Relaxed surfaces of Pd3Au7 (C2/m)

Miller indices refer to the conventional cell with roughly a = 14.7 Å, b = 4.1 Å, c = 5.8 Å, beta = 102.2°. A slab's termination, or an adsorbate's site, needn't be the most stable one. Unless it was free, the lattice is the bulk crystal's, which may come from another functional.

A (510) slab with O2H added as an adsorbate (Au56HO2Pd24), relaxed in r2SCAN with the first 40 atoms held:
83
Lattice="11.4368 0 0 -1.5663 12.4765 0 0 0 21.3435" pbc="T T F"
Au 4.193 0.759 5.881
Au 9.911 0.759 5.881
Au 2.754 3.25 5.867
Au 8.472 3.25 5.867
Au -0.12 3.256 5.879
Au 5.599 3.256 5.879
Au 1.308 5.753 5.881
Au 7.026 5.753 5.881
Au 2.711 8.238 5.894
Au 8.429 8.238 5.894
Au -0.129 8.272 5.912
Au 5.589 8.272 5.912
Au 4.136 10.747 5.881
Au 9.854 10.747 5.881
Pd 1.332 0.756 5.959
Pd 7.05 0.756 5.959
Pd 4.17 5.751 5.973
Pd 9.888 5.751 5.973
Pd 1.261 10.751 5.967
Pd 6.979 10.751 5.967
Au 1.298 2.394 8.248
Pd 4.155 2.387 8.237
Au 7.016 2.394 8.248
Pd 9.873 2.387 8.237
Pd 1.255 7.38 8.241
Pd 6.973 7.38 8.241
Au 1.177 12.357 8.249
Au 6.895 12.357 8.249
Au -0.131 4.898 8.28
Au 2.716 4.88 8.26
Au 5.588 4.898 8.28
Au 8.434 4.88 8.26
Au 4.14 7.382 8.261
Au 9.859 7.382 8.261
Pd -0.24 9.873 8.257
Au 2.613 9.878 8.256
Pd 5.478 9.873 8.257
Au 8.331 9.878 8.256
Au 4.024 12.367 8.259
Au 9.743 12.367 8.259
Au -0.166 1.524 10.589
Au 2.703 1.517 10.573
Au 5.554 1.523 10.587
Au 8.417 1.506 10.594
Pd 1.271 4.011 10.579
Au 4.154 3.983 10.626
Pd 6.969 3.999 10.593
Au 9.845 4.002 10.571
Pd -0.23 6.502 10.597
Au 2.605 6.493 10.579
Pd 5.48 6.497 10.598
Au 8.314 6.499 10.578
Au 1.148 8.977 10.56
Au 4.026 9.004 10.582
Au 6.863 8.986 10.563
Au 9.736 9.001 10.581
Au -0.284 11.486 10.592
Pd 2.581 11.481 10.593
Au 5.434 11.512 10.619
Pd 8.295 11.494 10.606
Pd 1.232 0.642 12.88
Au 4.052 0.602 12.918
Pd 6.954 0.654 12.936
Pd -0.231 3.133 12.866
Au 8.377 3.167 12.929
Au 1.153 5.61 12.926
Au 4.029 5.642 12.95
Au 6.866 5.618 12.917
Au 9.754 5.658 12.937
Pd 2.565 8.123 12.862
Pd 8.277 8.134 12.863
Au 9.831 0.642 12.959
Au 2.588 3.134 12.958
Pd 5.486 3.072 12.976
Au -0.295 8.124 12.952
Au 5.425 8.125 12.957
Au 1.119 10.603 12.958
Au 3.969 10.616 12.98
Au 6.847 10.625 12.971
Au 9.69 10.626 12.973
O 5.865 2.69 14.908
O 6.506 1.408 15.06
H 5.761 0.848 15.337

A (510) slab with O2H added as an adsorbate (Au56HO2Pd24), relaxed in r2SCAN with the first 40 atoms held:
83
Lattice="11.4368 0 0 -1.5663 12.4765 0 0 0 21.3435" pbc="T T F"
Au 4.193 0.759 5.881
Au 9.911 0.759 5.881
Au 2.754 3.25 5.867
Au 8.472 3.25 5.867
Au -0.12 3.256 5.879
Au 5.599 3.256 5.879
Au 1.308 5.753 5.881
Au 7.026 5.753 5.881
Au 2.711 8.238 5.894
Au 8.429 8.238 5.894
Au -0.129 8.272 5.912
Au 5.589 8.272 5.912
Au 4.136 10.747 5.881
Au 9.854 10.747 5.881
Pd 1.332 0.756 5.959
Pd 7.05 0.756 5.959
Pd 4.17 5.751 5.973
Pd 9.888 5.751 5.973
Pd 1.261 10.751 5.967
Pd 6.979 10.751 5.967
Au 1.298 2.394 8.248
Pd 4.155 2.387 8.237
Au 7.016 2.394 8.248
Pd 9.873 2.387 8.237
Pd 1.255 7.38 8.241
Pd 6.973 7.38 8.241
Au 1.177 12.357 8.249
Au 6.895 12.357 8.249
Au -0.131 4.898 8.28
Au 2.716 4.88 8.26
Au 5.588 4.898 8.28
Au 8.434 4.88 8.26
Au 4.14 7.382 8.261
Au 9.859 7.382 8.261
Pd -0.24 9.873 8.257
Au 2.613 9.878 8.256
Pd 5.478 9.873 8.257
Au 8.331 9.878 8.256
Au 4.024 12.367 8.259
Au 9.743 12.367 8.259
Au -0.168 1.523 10.59
Au 2.703 1.515 10.576
Au 5.554 1.519 10.587
Au 8.418 1.505 10.591
Pd 1.269 4.009 10.577
Au 4.152 3.983 10.62
Pd 6.964 3.996 10.596
Au 9.844 4.002 10.568
Pd -0.233 6.501 10.597
Au 2.603 6.492 10.578
Pd 5.48 6.496 10.599
Au 8.311 6.497 10.579
Au 1.147 8.976 10.56
Au 4.024 9.001 10.58
Au 6.862 8.985 10.563
Au 9.733 9 10.582
Au -0.286 11.484 10.591
Pd 2.579 11.482 10.596
Au 5.434 11.51 10.619
Pd 8.294 11.494 10.607
Pd 1.226 0.64 12.879
Au 4.054 0.598 12.922
Pd 6.957 0.656 12.937
Pd -0.235 3.134 12.865
Au 8.377 3.167 12.927
Au 1.15 5.611 12.926
Au 4.027 5.639 12.947
Au 6.864 5.609 12.923
Au 9.752 5.656 12.938
Pd 2.563 8.121 12.861
Pd 8.274 8.131 12.864
Au 9.824 0.644 12.966
Au 2.583 3.137 12.951
Pd 5.488 3.066 12.973
Au -0.297 8.123 12.951
Au 5.425 8.12 12.956
Au 1.116 10.603 12.957
Au 3.968 10.61 12.974
Au 6.846 10.623 12.971
Au 9.687 10.625 12.974
O 5.672 2.574 14.909
O 6.515 1.417 15.063
H 7.36 1.822 15.324

A (510) slab with O2H added as an adsorbate (Au56HO2Pd24), relaxed in r2SCAN with the first 40 atoms held:
83
Lattice="11.4368 0 0 -1.5663 12.4765 0 0 0 21.3435" pbc="T T F"
Au 4.193 0.759 5.881
Au 9.911 0.759 5.881
Au 2.754 3.25 5.867
Au 8.472 3.25 5.867
Au -0.12 3.256 5.879
Au 5.599 3.256 5.879
Au 1.308 5.753 5.881
Au 7.026 5.753 5.881
Au 2.711 8.238 5.894
Au 8.429 8.238 5.894
Au -0.129 8.272 5.912
Au 5.589 8.272 5.912
Au 4.136 10.747 5.881
Au 9.854 10.747 5.881
Pd 1.332 0.756 5.959
Pd 7.05 0.756 5.959
Pd 4.17 5.751 5.973
Pd 9.888 5.751 5.973
Pd 1.261 10.751 5.967
Pd 6.979 10.751 5.967
Au 1.298 2.394 8.248
Pd 4.155 2.387 8.237
Au 7.016 2.394 8.248
Pd 9.873 2.387 8.237
Pd 1.255 7.38 8.241
Pd 6.973 7.38 8.241
Au 1.177 12.357 8.249
Au 6.895 12.357 8.249
Au -0.131 4.898 8.28
Au 2.716 4.88 8.26
Au 5.588 4.898 8.28
Au 8.434 4.88 8.26
Au 4.14 7.382 8.261
Au 9.859 7.382 8.261
Pd -0.24 9.873 8.257
Au 2.613 9.878 8.256
Pd 5.478 9.873 8.257
Au 8.331 9.878 8.256
Au 4.024 12.367 8.259
Au 9.743 12.367 8.259
Au -0.166 1.517 10.591
Au 2.695 1.511 10.596
Au 5.55 1.526 10.587
Au 8.421 1.517 10.572
Pd 1.25 4.006 10.586
Au 4.128 4.007 10.573
Pd 6.989 4.011 10.578
Au 9.867 3.991 10.625
Pd -0.24 6.5 10.595
Au 2.595 6.501 10.579
Pd 5.487 6.505 10.596
Au 8.318 6.494 10.578
Au 1.142 8.983 10.561
Au 4.015 9 10.582
Au 6.865 8.977 10.561
Au 9.74 9.001 10.581
Au -0.284 11.508 10.625
Pd 2.571 11.493 10.601
Au 5.429 11.485 10.59
Pd 8.295 11.477 10.59
Pd 1.198 0.623 12.939
Au 4.102 0.635 12.943
Pd 6.936 0.638 12.879
Au 9.744 0.585 12.916
Pd -0.279 3.087 12.938
Pd 5.494 3.13 12.866
Au 2.68 3.195 12.907
Au 1.141 5.627 12.914
Au 6.866 5.609 12.929
Au 9.745 5.642 12.946
Au 4.037 5.676 12.943
Pd 2.552 8.14 12.866
Pd 8.274 8.113 12.866
Au 8.293 3.131 12.957
Au -0.3 8.125 12.96
Au 5.419 8.125 12.956
Au 1.118 10.623 12.961
Au 3.962 10.625 12.974
Au 6.823 10.595 12.96
Au 9.668 10.596 12.977
O 0.462 1.934 14.556
O 1.591 2.541 15.25
H 1.144 3.235 15.757
